Relaxed structures from a DFT study of an adlayer of CHC on Ir(211)

They can include metastable forms and reference structures, such as a clean host or a free molecule. Learned potentials proposed many of the starting structures, and made any amorphous part.

A slab (C12H6Ir72), relaxed in rev-vdW-DF2 with the first 36 atoms held:
90
Lattice="10.5678 0 0 -2.1136 10.3543 0 0 0 27.5" pbc="T T F"
Ir 9.511 0.863 6
Ir 7.397 2.589 6
Ir 5.284 4.314 6
Ir 3.17 6.04 6
Ir 1.057 7.766 6
Ir -1.057 9.492 6
Ir 3.523 0 6.788
Ir 1.409 1.726 6.788
Ir -0.705 3.451 6.788
Ir 7.75 5.177 6.788
Ir 5.636 6.903 6.788
Ir 3.523 8.629 6.788
Ir 5.988 0.863 7.575
Ir 3.875 2.589 7.575
Ir 1.761 4.314 7.575
Ir -0.352 6.04 7.575
Ir 8.102 7.766 7.575
Ir 5.988 9.492 7.575
Ir 0 0 8.363
Ir 8.454 1.726 8.363
Ir 6.341 3.451 8.363
Ir 4.227 5.177 8.363
Ir 2.114 6.903 8.363
Ir 0 8.629 8.363
Ir 2.466 0.863 9.151
Ir 0.352 2.589 9.151
Ir 8.806 4.314 9.151
Ir 6.693 6.04 9.151
Ir 4.579 7.766 9.151
Ir 2.466 9.492 9.151
Ir 7.045 0 9.938
Ir 4.932 1.726 9.938
Ir 2.818 3.451 9.938
Ir 0.705 5.177 9.938
Ir -1.409 6.903 9.938
Ir 7.045 8.629 9.938
Ir 9.504 0.854 10.691
Ir 7.387 2.575 10.657
Ir 5.277 4.306 10.691
Ir 3.159 6.027 10.657
Ir 1.05 7.757 10.691
Ir -1.067 9.478 10.657
Ir 1.398 1.719 11.488
Ir 9.859 3.44 11.488
Ir 7.739 5.17 11.488
Ir 5.632 6.891 11.488
Ir 3.512 8.622 11.488
Ir 1.405 10.343 11.488
Ir 6.003 0.881 12.254
Ir 3.879 2.593 12.309
Ir 1.776 4.332 12.254
Ir -0.348 6.045 12.31
Ir 8.117 7.783 12.253
Ir 5.992 9.496 12.31
Ir 8.425 1.757 13.095
Ir 6.378 3.429 13.094
Ir 4.198 5.209 13.095
Ir 2.151 6.881 13.094
Ir -0.029 8.66 13.094
Ir -2.077 10.332 13.094
Ir 2.477 0.876 13.795
Ir 8.817 4.327 13.795
Ir 4.59 7.779 13.795
Ir 0.28 2.499 14.036
Ir 6.62 5.951 14.036
Ir 2.393 9.403 14.036
C 9.648 1.031 14.576
C 5.421 4.482 14.576
C 1.194 7.934 14.576
Ir 7.08 0.02 14.686
Ir 4.944 1.763 14.687
Ir 2.852 3.471 14.685
Ir 0.717 5.214 14.685
Ir -1.375 6.923 14.686
Ir 7.058 8.666 14.686
C 8.981 0.213 15.534
C 4.753 3.665 15.534
C 0.526 7.116 15.534
C 0.949 3.323 15.637
C 7.293 6.773 15.635
C 3.066 10.225 15.635
C 5.912 0.77 16.328
C 1.686 4.218 16.328
C 8.026 7.673 16.328
H 9.115 0.378 16.611
H 4.887 3.829 16.611
H 0.661 7.279 16.61
H 6.131 1.037 17.358
H 1.904 4.489 17.358
H 8.244 7.939 17.358

A slab (C12H6Ir72), relaxed in rev-vdW-DF2 with the first 36 atoms held:
90
Lattice="10.5678 0 0 -2.1136 10.3543 0 0 0 27.5" pbc="T T F"
Ir 9.511 0.863 6
Ir 7.397 2.589 6
Ir 5.284 4.314 6
Ir 3.17 6.04 6
Ir 1.057 7.766 6
Ir -1.057 9.492 6
Ir 3.523 0 6.788
Ir 1.409 1.726 6.788
Ir -0.705 3.451 6.788
Ir 7.75 5.177 6.788
Ir 5.636 6.903 6.788
Ir 3.523 8.629 6.788
Ir 5.988 0.863 7.575
Ir 3.875 2.589 7.575
Ir 1.761 4.314 7.575
Ir -0.352 6.04 7.575
Ir 8.102 7.766 7.575
Ir 5.988 9.492 7.575
Ir 0 0 8.363
Ir 8.454 1.726 8.363
Ir 6.341 3.451 8.363
Ir 4.227 5.177 8.363
Ir 2.114 6.903 8.363
Ir 0 8.629 8.363
Ir 2.466 0.863 9.151
Ir 0.352 2.589 9.151
Ir 8.806 4.314 9.151
Ir 6.693 6.04 9.151
Ir 4.579 7.766 9.151
Ir 2.466 9.492 9.151
Ir 7.045 0 9.938
Ir 4.932 1.726 9.938
Ir 2.818 3.451 9.938
Ir 0.705 5.177 9.938
Ir -1.409 6.903 9.938
Ir 7.045 8.629 9.938
Ir 9.509 0.863 10.67
Ir 7.386 2.571 10.669
Ir 5.286 4.308 10.668
Ir 3.166 6.037 10.668
Ir 1.045 7.749 10.668
Ir -1.051 9.488 10.671
Ir 1.407 1.721 11.49
Ir 9.849 3.442 11.498
Ir 7.749 5.155 11.497
Ir 5.638 6.897 11.485
Ir 3.502 8.618 11.492
Ir 1.405 10.328 11.499
Ir -0.336 6.055 12.249
Ir 6.001 0.878 12.257
Ir 3.861 2.573 12.281
Ir 1.757 4.302 12.281
Ir 8.1 7.762 12.28
Ir 5.99 9.474 12.269
Ir 0.011 0.003 13.121
Ir 8.425 1.712 13.096
Ir 6.351 3.424 13.085
Ir 4.236 5.176 13.108
Ir 2.082 6.9 13.089
Ir 0.018 8.596 13.093
Ir 2.463 0.824 13.919
Ir 0.325 2.554 13.916
Ir 8.773 4.261 13.871
Ir 6.684 6.003 13.907
Ir 4.567 7.719 13.892
Ir 2.474 9.465 13.892
C 9.641 1.131 14.628
C 5.534 4.513 14.617
C 3.311 6.306 14.6
C -0.787 9.677 14.624
Ir 4.952 10.267 14.635
Ir 4.872 1.785 14.663
Ir 2.837 3.505 14.675
Ir 0.72 5.161 14.667
Ir 9.141 6.912 14.667
Ir 7.1 8.657 14.675
C 8.936 0.24 15.523
C 4.79 3.669 15.521
C 2.597 5.445 15.518
C -1.519 8.81 15.522
C 9.307 4.921 15.587
C 5.296 0.358 15.827
C 3.295 9.359 15.838
C -0.524 5.828 16.281
H 9.034 0.358 16.613
H 4.889 3.78 16.61
H 2.709 5.576 16.605
H 3.324 8.59 16.605
H -1.419 8.94 16.609
H -0.321 6.077 17.32

A slab (C12H6Ir72), relaxed in rev-vdW-DF2 with the first 36 atoms held:
90
Lattice="10.5678 0 0 -2.1136 10.3543 0 0 0 27.5" pbc="T T F"
Ir 9.511 0.863 6
Ir 7.397 2.589 6
Ir 5.284 4.314 6
Ir 3.17 6.04 6
Ir 1.057 7.766 6
Ir -1.057 9.492 6
Ir 3.523 0 6.788
Ir 1.409 1.726 6.788
Ir -0.705 3.451 6.788
Ir 7.75 5.177 6.788
Ir 5.636 6.903 6.788
Ir 3.523 8.629 6.788
Ir 5.988 0.863 7.575
Ir 3.875 2.589 7.575
Ir 1.761 4.314 7.575
Ir -0.352 6.04 7.575
Ir 8.102 7.766 7.575
Ir 5.988 9.492 7.575
Ir 0 0 8.363
Ir 8.454 1.726 8.363
Ir 6.341 3.451 8.363
Ir 4.227 5.177 8.363
Ir 2.114 6.903 8.363
Ir 0 8.629 8.363
Ir 2.466 0.863 9.151
Ir 0.352 2.589 9.151
Ir 8.806 4.314 9.151
Ir 6.693 6.04 9.151
Ir 4.579 7.766 9.151
Ir 2.466 9.492 9.151
Ir 7.045 0 9.938
Ir 4.932 1.726 9.938
Ir 2.818 3.451 9.938
Ir 0.705 5.177 9.938
Ir -1.409 6.903 9.938
Ir 7.045 8.629 9.938
Ir 9.5 0.848 10.658
Ir 7.391 2.581 10.694
Ir 5.277 4.301 10.662
Ir 3.164 6.032 10.693
Ir 1.045 7.751 10.661
Ir -1.063 9.478 10.691
Ir 1.409 1.709 11.479
Ir 9.855 3.441 11.473
Ir 7.748 5.159 11.491
Ir 5.626 6.897 11.493
Ir 3.522 8.621 11.483
Ir 1.403 10.346 11.488
Ir 5.998 0.869 12.311
Ir 3.903 2.604 12.254
Ir 1.773 4.308 12.287
Ir -0.345 6.053 12.265
Ir 8.1 7.757 12.306
Ir 6.002 9.516 12.254
Ir 10.543 0.025 13.089
Ir 8.494 1.707 13.1
Ir 6.334 3.489 13.104
Ir 4.266 5.153 13.104
Ir 2.081 6.921 13.095
Ir 0.039 8.598 13.097
Ir 0.375 2.571 13.77
Ir 6.699 6.047 13.805
Ir 2.481 9.495 13.792
Ir 2.403 0.76 14.035
Ir 8.782 4.239 14.059
Ir 4.491 7.658 14.051
C 7.54 2.778 14.588
Ir 0.716 5.101 14.63
C 3.267 6.194 14.591
C -0.919 9.655 14.575
Ir 7.052 0.04 14.686
Ir 4.971 1.745 14.683
Ir 2.841 3.472 14.676
Ir 9.11 6.968 14.676
Ir 7.056 8.664 14.675
C 6.874 1.942 15.534
C 2.606 5.361 15.541
C -1.617 8.864 15.53
C 3.075 1.584 15.636
C 5.154 8.502 15.641
C -0.765 4.261 15.937
C -1.026 5.595 15.892
C 3.805 2.49 16.325
C 5.898 9.398 16.327
H 6.997 2.096 16.614
H 2.732 5.506 16.621
H -1.493 9.008 16.61
H 9.839 3.5 16.712
H 4.025 2.763 17.353
H 6.126 9.663 17.355

A slab (C14H7Ir72), relaxed in rev-vdW-DF2 with the first 36 atoms held:
93
Lattice="10.5678 0 0 -2.1136 10.3543 0 0 0 27.5" pbc="T T F"
Ir 9.511 0.863 6
Ir 7.397 2.589 6
Ir 5.284 4.314 6
Ir 3.17 6.04 6
Ir 1.057 7.766 6
Ir -1.057 9.492 6
Ir 3.523 0 6.788
Ir 1.409 1.726 6.788
Ir -0.705 3.451 6.788
Ir 7.75 5.177 6.788
Ir 5.636 6.903 6.788
Ir 3.523 8.629 6.788
Ir 5.988 0.863 7.575
Ir 3.875 2.589 7.575
Ir 1.761 4.314 7.575
Ir -0.352 6.04 7.575
Ir 8.102 7.766 7.575
Ir 5.988 9.492 7.575
Ir 0 0 8.363
Ir 8.454 1.726 8.363
Ir 6.341 3.451 8.363
Ir 4.227 5.177 8.363
Ir 2.114 6.903 8.363
Ir 0 8.629 8.363
Ir 2.466 0.863 9.151
Ir 0.352 2.589 9.151
Ir 8.806 4.314 9.151
Ir 6.693 6.04 9.151
Ir 4.579 7.766 9.151
Ir 2.466 9.492 9.151
Ir 7.045 0 9.938
Ir 4.932 1.726 9.938
Ir 2.818 3.451 9.938
Ir 0.705 5.177 9.938
Ir -1.409 6.903 9.938
Ir 7.045 8.629 9.938
Ir 9.505 0.853 10.682
Ir 7.391 2.577 10.66
Ir 5.289 4.316 10.677
Ir 3.174 6.047 10.675
Ir 1.046 7.749 10.667
Ir -1.058 9.482 10.678
Ir 1.414 1.734 11.47
Ir 9.854 3.446 11.488
Ir 7.736 5.166 11.523
Ir 5.633 6.9 11.506
Ir 3.509 8.607 11.508
Ir 1.395 10.353 11.478
Ir 6.026 0.881 12.234
Ir -0.353 6.055 12.247
Ir 3.878 2.581 12.277
Ir 1.763 4.303 12.277
Ir 8.088 7.768 12.31
Ir 5.981 9.465 12.286
Ir 0.007 -0.001 13.132
Ir 8.448 1.745 13.069
Ir 6.337 3.414 13.076
Ir 4.22 5.198 13.148
Ir 2.065 6.863 13.066
Ir 0.008 8.604 13.06
Ir 2.442 9.477 13.765
Ir 2.473 0.841 13.901
Ir 0.337 2.574 13.884
Ir 8.758 4.284 13.865
Ir 6.663 6.001 14.031
Ir 4.382 7.78 14.358
Ir 7.185 0.054 14.645
C 9.691 1.175 14.614
C 5.496 4.429 14.604
C 3.199 6.21 14.644
C -0.734 9.703 14.618
Ir 4.894 1.683 14.667
Ir 2.854 3.429 14.674
Ir 0.71 5.114 14.675
Ir -1.323 6.924 14.669
Ir 7.268 8.78 14.972
C 4.807 3.573 15.539
C 5.873 7.232 15.536
C 8.99 0.384 15.598
C 9.322 4.865 15.596
C 2.548 5.331 15.57
C -1.307 8.819 15.593
C 3.341 10.338 15.599
C 3.064 8.952 15.676
C -0.547 5.8 16.293
C 6.744 7.558 16.495
H 2.513 8.413 16.453
H 4.912 3.712 16.624
H 9.007 0.651 16.663
H 2.672 5.457 16.655
H -1.032 8.896 16.653
H -0.33 6.015 17.338
H 7.137 7.191 17.439

A slab (C14H7Ir72), relaxed in rev-vdW-DF2 with the first 36 atoms held:
93
Lattice="10.5678 0 0 -2.1136 10.3543 0 0 0 27.5" pbc="T T F"
Ir 9.511 0.863 6
Ir 7.397 2.589 6
Ir 5.284 4.314 6
Ir 3.17 6.04 6
Ir 1.057 7.766 6
Ir -1.057 9.492 6
Ir 3.523 0 6.788
Ir 1.409 1.726 6.788
Ir -0.705 3.451 6.788
Ir 7.75 5.177 6.788
Ir 5.636 6.903 6.788
Ir 3.523 8.629 6.788
Ir 5.988 0.863 7.575
Ir 3.875 2.589 7.575
Ir 1.761 4.314 7.575
Ir -0.352 6.04 7.575
Ir 8.102 7.766 7.575
Ir 5.988 9.492 7.575
Ir 0 0 8.363
Ir 8.454 1.726 8.363
Ir 6.341 3.451 8.363
Ir 4.227 5.177 8.363
Ir 2.114 6.903 8.363
Ir 0 8.629 8.363
Ir 2.466 0.863 9.151
Ir 0.352 2.589 9.151
Ir 8.806 4.314 9.151
Ir 6.693 6.04 9.151
Ir 4.579 7.766 9.151
Ir 2.466 9.492 9.151
Ir 7.045 0 9.938
Ir 4.932 1.726 9.938
Ir 2.818 3.451 9.938
Ir 0.705 5.177 9.938
Ir -1.409 6.903 9.938
Ir 7.045 8.629 9.938
Ir 9.511 0.873 10.67
Ir 7.387 2.578 10.669
Ir 5.278 4.308 10.682
Ir 3.162 6.034 10.677
Ir 1.048 7.753 10.662
Ir -1.048 9.494 10.671
Ir 1.403 1.725 11.48
Ir 9.853 3.434 11.544
Ir 7.748 5.166 11.495
Ir 5.645 6.913 11.471
Ir 3.508 8.627 11.488
Ir 1.396 10.339 11.526
Ir -0.331 6.049 12.243
Ir 5.993 0.894 12.26
Ir 3.86 2.574 12.289
Ir 1.761 4.303 12.287
Ir 8.097 7.766 12.276
Ir 5.992 9.486 12.263
Ir 0.007 0.018 13.126
Ir 8.42 1.714 13.084
Ir 6.349 3.443 13.082
Ir 4.22 5.176 13.124
Ir 2.093 6.912 13.07
Ir 0.007 8.578 13.062
Ir 8.764 4.279 13.877
Ir 6.671 6.018 13.897
Ir 4.581 7.734 13.875
Ir 2.49 9.458 13.88
Ir 2.514 0.715 14.044
Ir 0.271 2.615 14.116
C 9.587 1.1 14.614
C 5.523 4.538 14.616
C 3.325 6.354 14.605
C -0.842 9.592 14.585
Ir 4.936 10.28 14.637
Ir 4.923 1.827 14.679
Ir 0.704 5.294 14.657
Ir 9.097 6.913 14.665
Ir 7.061 8.659 14.677
Ir 2.852 3.648 14.885
C 8.909 0.23 15.54
C 1.893 1.861 15.451
C -1.565 8.788 15.531
C 4.838 3.708 15.577
C 9.194 4.985 15.605
C 2.563 5.61 15.573
C 3.244 9.4 15.838
C 5.334 0.406 15.857
C 1.213 2.82 16.081
C -0.527 5.809 16.282
H 9.016 0.359 16.627
H 5.067 3.778 16.649
H 2.602 5.852 16.644
H 3.285 8.628 16.603
H -1.444 8.941 16.613
H 0.798 3.063 17.054
H -0.346 6.078 17.322

A slab (C14H7Ir72), relaxed in rev-vdW-DF2 with the first 36 atoms held:
93
Lattice="10.5678 0 0 -2.1136 10.3543 0 0 0 27.5" pbc="T T F"
Ir 9.511 0.863 6
Ir 7.397 2.589 6
Ir 5.284 4.314 6
Ir 3.17 6.04 6
Ir 1.057 7.766 6
Ir -1.057 9.492 6
Ir 3.523 0 6.788
Ir 1.409 1.726 6.788
Ir -0.705 3.451 6.788
Ir 7.75 5.177 6.788
Ir 5.636 6.903 6.788
Ir 3.523 8.629 6.788
Ir 5.988 0.863 7.575
Ir 3.875 2.589 7.575
Ir 1.761 4.314 7.575
Ir -0.352 6.04 7.575
Ir 8.102 7.766 7.575
Ir 5.988 9.492 7.575
Ir 0 0 8.363
Ir 8.454 1.726 8.363
Ir 6.341 3.451 8.363
Ir 4.227 5.177 8.363
Ir 2.114 6.903 8.363
Ir 0 8.629 8.363
Ir 2.466 0.863 9.151
Ir 0.352 2.589 9.151
Ir 8.806 4.314 9.151
Ir 6.693 6.04 9.151
Ir 4.579 7.766 9.151
Ir 2.466 9.492 9.151
Ir 7.045 0 9.938
Ir 4.932 1.726 9.938
Ir 2.818 3.451 9.938
Ir 0.705 5.177 9.938
Ir -1.409 6.903 9.938
Ir 7.045 8.629 9.938
Ir 9.512 0.869 10.677
Ir 7.388 2.58 10.66
Ir 5.275 4.306 10.682
Ir 3.161 6.037 10.678
Ir 1.043 7.751 10.667
Ir -1.05 9.496 10.675
Ir 1.407 1.722 11.506
Ir 9.856 3.436 11.523
Ir 7.747 5.167 11.488
Ir 5.643 6.909 11.47
Ir 3.524 8.614 11.478
Ir 1.391 10.337 11.508
Ir 5.999 0.902 12.234
Ir -0.337 6.042 12.247
Ir 3.85 2.576 12.286
Ir 1.766 4.301 12.31
Ir 8.091 7.765 12.277
Ir 5.981 9.492 12.277
Ir 8.419 1.715 13.076
Ir 6.361 3.449 13.068
Ir 4.225 5.184 13.132
Ir 2.087 6.905 13.06
Ir -0.029 8.573 13.066
Ir -2.092 10.35 13.147
Ir 2.457 9.464 13.766
Ir 8.787 4.26 13.864
Ir 6.682 6.022 13.885
Ir 4.557 7.768 13.901
Ir 0.321 2.55 14.031
Ir 2.519 0.673 14.357
C 9.581 1.093 14.604
Ir 4.958 1.873 14.644
C 5.555 4.553 14.614
C 3.313 6.398 14.617
C -0.896 9.554 14.644
Ir 0.708 5.264 14.669
Ir 9.096 6.895 14.675
Ir 7.017 8.658 14.674
Ir 4.898 10.309 14.667
Ir 2.923 3.7 14.972
C 8.881 0.246 15.539
C 1.685 2.025 15.537
C 5.235 0.164 15.599
C 4.92 3.707 15.598
C 9.244 4.928 15.595
C 2.562 5.66 15.592
C -1.626 8.739 15.57
C 1.818 9.972 15.677
C -0.549 5.8 16.293
C 1.847 2.933 16.503
H 1.398 9.328 16.456
H 8.996 0.378 16.624
H 5.179 3.776 16.663
H 2.58 5.946 16.652
H -1.526 8.886 16.655
H -0.382 6.054 17.338
H 1.427 3.237 17.459

A slab (C14H7Ir72), relaxed in rev-vdW-DF2 with the first 36 atoms held:
93
Lattice="10.5678 0 0 -2.1136 10.3543 0 0 0 27.5" pbc="T T F"
Ir 9.511 0.863 6
Ir 7.397 2.589 6
Ir 5.284 4.314 6
Ir 3.17 6.04 6
Ir 1.057 7.766 6
Ir -1.057 9.492 6
Ir 3.523 0 6.788
Ir 1.409 1.726 6.788
Ir -0.705 3.451 6.788
Ir 7.75 5.177 6.788
Ir 5.636 6.903 6.788
Ir 3.523 8.629 6.788
Ir 5.988 0.863 7.575
Ir 3.875 2.589 7.575
Ir 1.761 4.314 7.575
Ir -0.352 6.04 7.575
Ir 8.102 7.766 7.575
Ir 5.988 9.492 7.575
Ir 0 0 8.363
Ir 8.454 1.726 8.363
Ir 6.341 3.451 8.363
Ir 4.227 5.177 8.363
Ir 2.114 6.903 8.363
Ir 0 8.629 8.363
Ir 2.466 0.863 9.151
Ir 0.352 2.589 9.151
Ir 8.806 4.314 9.151
Ir 6.693 6.04 9.151
Ir 4.579 7.766 9.151
Ir 2.466 9.492 9.151
Ir 7.045 0 9.938
Ir 4.932 1.726 9.938
Ir 2.818 3.451 9.938
Ir 0.705 5.177 9.938
Ir -1.409 6.903 9.938
Ir 7.045 8.629 9.938
Ir 9.501 0.853 10.664
Ir 7.385 2.588 10.673
Ir 5.274 4.314 10.679
Ir 3.163 6.034 10.658
Ir 1.069 7.767 10.667
Ir -1.052 9.494 10.657
Ir 3.513 0.001 11.484
Ir 1.396 1.71 11.547
Ir 9.857 3.443 11.509
Ir 7.761 5.185 11.479
Ir 5.635 6.901 11.475
Ir 3.505 8.633 11.521
Ir 5.978 9.496 12.248
Ir 5.963 0.868 12.261
Ir 3.858 2.591 12.298
Ir 1.779 4.321 12.251
Ir -0.345 6.028 12.282
Ir 8.107 7.752 12.256
Ir 8.412 1.717 13.102
Ir 6.324 3.458 13.116
Ir 4.219 5.217 13.075
Ir 2.139 6.868 13.06
Ir 0.011 8.639 13.106
Ir 8.448 10.331 13.086
Ir 4.637 7.778 13.807
Ir 8.76 4.322 13.914
Ir 6.654 6.058 13.906
Ir 2.545 9.328 14.042
Ir 2.424 0.876 14.143
Ir 0.28 2.5 14.085
C 9.638 1.01 14.594
C 7.578 2.857 14.629
C 5.434 4.656 14.622
C 1.265 7.872 14.577
C -0.91 9.677 14.608
Ir 7.064 0.063 14.702
Ir 2.826 3.58 14.659
Ir 0.662 5.209 14.67
Ir -1.407 6.918 14.668
Ir 7.053 8.626 14.675
Ir 4.965 1.902 14.855
C 4.055 0.112 15.47
C 8.958 0.163 15.545
C 0.539 7.076 15.522
C -1.609 8.809 15.535
C 6.909 1.983 15.583
C 4.691 3.862 15.562
C 0.872 3.38 15.681
C 3.345 1.062 16.086
C 1.695 4.229 16.331
H 9.099 0.323 16.626
H 4.727 4.088 16.636
H 0.66 7.229 16.604
H -1.49 8.949 16.622
H 7.119 2.087 16.659
H 2.959 1.321 17.067
H 1.919 4.546 17.346

A slab (C16H8Ir72), relaxed in rev-vdW-DF2 with the first 36 atoms held:
96
Lattice="10.5678 0 0 -2.1136 10.3543 0 0 0 27.5" pbc="T T F"
Ir 9.511 0.863 6
Ir 7.397 2.589 6
Ir 5.284 4.314 6
Ir 3.17 6.04 6
Ir 1.057 7.766 6
Ir -1.057 9.492 6
Ir 3.523 0 6.788
Ir 1.409 1.726 6.788
Ir -0.705 3.451 6.788
Ir 7.75 5.177 6.788
Ir 5.636 6.903 6.788
Ir 3.523 8.629 6.788
Ir 5.988 0.863 7.575
Ir 3.875 2.589 7.575
Ir 1.761 4.314 7.575
Ir -0.352 6.04 7.575
Ir 8.102 7.766 7.575
Ir 5.988 9.492 7.575
Ir 0 0 8.363
Ir 8.454 1.726 8.363
Ir 6.341 3.451 8.363
Ir 4.227 5.177 8.363
Ir 2.114 6.903 8.363
Ir 0 8.629 8.363
Ir 2.466 0.863 9.151
Ir 0.352 2.589 9.151
Ir 8.806 4.314 9.151
Ir 6.693 6.04 9.151
Ir 4.579 7.766 9.151
Ir 2.466 9.492 9.151
Ir 7.045 0 9.938
Ir 4.932 1.726 9.938
Ir 2.818 3.451 9.938
Ir 0.705 5.177 9.938
Ir -1.409 6.903 9.938
Ir 7.045 8.629 9.938
Ir 9.509 0.855 10.676
Ir 7.389 2.589 10.669
Ir 5.283 4.32 10.675
Ir 3.167 6.038 10.655
Ir 1.075 7.767 10.664
Ir -1.058 9.485 10.67
Ir 3.516 0.002 11.482
Ir 1.411 1.719 11.542
Ir -0.704 3.445 11.509
Ir 7.751 5.193 11.511
Ir 5.628 6.908 11.486
Ir 3.515 8.636 11.526
Ir 1.786 4.326 12.249
Ir 5.979 9.494 12.249
Ir 5.973 0.87 12.255
Ir 3.865 2.59 12.294
Ir -0.344 6.033 12.283
Ir 8.107 7.75 12.256
Ir 2.14 6.872 13.044
Ir 8.419 1.703 13.103
Ir 6.34 3.449 13.113
Ir 4.227 5.187 13.058
Ir 0.006 8.631 13.102
Ir 8.43 10.307 13.099
Ir 8.791 4.313 13.907
Ir 4.569 7.782 13.851
Ir 2.535 9.367 14.012
Ir 2.436 0.881 14.123
Ir 0.286 2.492 14.07
Ir 6.725 6.014 14.112
C 9.649 1.001 14.601
C 7.599 2.862 14.625
C 5.417 4.564 14.581
C 1.306 7.882 14.564
C -0.887 9.694 14.604
Ir 7.064 0.107 14.72
Ir 2.826 3.561 14.657
Ir 0.693 5.199 14.67
Ir -1.315 6.923 14.694
Ir 4.972 1.887 14.868
Ir 7.135 8.643 14.852
C 5.499 7.306 15.446
C 4.048 0.109 15.475
C 0.622 7.071 15.525
C 8.959 0.206 15.595
C 6.919 2.004 15.589
C 4.677 3.836 15.566
C -1.503 8.822 15.58
C 0.876 3.357 15.675
C 3.333 1.06 16.085
C 6.631 6.944 16.08
C 1.694 4.209 16.33
H 4.725 4.092 16.633
H 0.773 7.221 16.603
H 9.051 0.46 16.663
H 7.127 2.123 16.665
H -1.283 8.927 16.653
H 2.936 1.319 17.061
H 6.947 6.594 17.058
H 1.92 4.517 17.348

A slab (C16H8Ir72), relaxed in rev-vdW-DF2 with the first 36 atoms held:
96
Lattice="10.5678 0 0 -2.1136 10.3543 0 0 0 27.5" pbc="T T F"
Ir 9.511 0.863 6
Ir 7.397 2.589 6
Ir 5.284 4.314 6
Ir 3.17 6.04 6
Ir 1.057 7.766 6
Ir -1.057 9.492 6
Ir 3.523 0 6.788
Ir 1.409 1.726 6.788
Ir -0.705 3.451 6.788
Ir 7.75 5.177 6.788
Ir 5.636 6.903 6.788
Ir 3.523 8.629 6.788
Ir 5.988 0.863 7.575
Ir 3.875 2.589 7.575
Ir 1.761 4.314 7.575
Ir -0.352 6.04 7.575
Ir 8.102 7.766 7.575
Ir 5.988 9.492 7.575
Ir 0 0 8.363
Ir 8.454 1.726 8.363
Ir 6.341 3.451 8.363
Ir 4.227 5.177 8.363
Ir 2.114 6.903 8.363
Ir 0 8.629 8.363
Ir 2.466 0.863 9.151
Ir 0.352 2.589 9.151
Ir 8.806 4.314 9.151
Ir 6.693 6.04 9.151
Ir 4.579 7.766 9.151
Ir 2.466 9.492 9.151
Ir 7.045 0 9.938
Ir 4.932 1.726 9.938
Ir 2.818 3.451 9.938
Ir 0.705 5.177 9.938
Ir -1.409 6.903 9.938
Ir 7.045 8.629 9.938
Ir 9.513 0.857 10.664
Ir 7.393 2.586 10.666
Ir 5.282 4.319 10.662
Ir 3.168 6.059 10.665
Ir 1.056 7.761 10.656
Ir -1.052 9.492 10.677
Ir 1.417 1.734 11.496
Ir 9.855 3.453 11.505
Ir 7.751 5.182 11.518
Ir 5.644 6.902 11.493
Ir 3.523 8.624 11.523
Ir 1.41 10.352 11.488
Ir 5.981 0.842 12.251
Ir 3.854 2.584 12.254
Ir 1.75 4.32 12.286
Ir -0.338 6.068 12.252
Ir 8.104 7.755 12.3
Ir 5.996 9.476 12.267
Ir 8.438 1.691 13.087
Ir 6.303 3.415 13.073
Ir 4.206 5.158 13.095
Ir 2.087 6.914 13.06
Ir 0.009 8.617 13.055
Ir 8.445 10.351 13.107
Ir 0.365 2.572 13.911
Ir 2.508 9.451 13.91
Ir 2.427 0.862 14.028
Ir 8.741 4.242 14.035
Ir 6.659 5.984 14.027
Ir 4.526 7.771 14.014
C 9.737 1.135 14.619
C 7.522 2.77 14.575
C 5.436 4.491 14.584
C 3.263 6.315 14.582
C -0.837 9.664 14.571
Ir 7.112 0.057 14.713
Ir 2.806 3.529 14.697
Ir 0.723 5.183 14.678
Ir -1.351 6.932 14.663
Ir 4.944 1.803 14.852
Ir 7.17 8.765 14.924
C 3.699 0.358 15.489
C 2.585 5.47 15.524
C 5.894 7.153 15.454
C 9.015 0.34 15.592
C 6.869 1.953 15.569
C 4.715 3.711 15.573
C -1.415 8.809 15.567
C 9.406 5.017 15.658
C 2.132 9.523 15.852
C -0.457 5.94 16.34
C 6.192 7.92 16.503
H 7.076 2.117 16.639
H 4.805 3.959 16.642
H 2.703 5.626 16.607
H -1.154 8.915 16.628
H 9.061 0.594 16.661
H 2.407 8.994 16.764
H -0.227 6.212 17.366
H 5.939 8.104 17.543
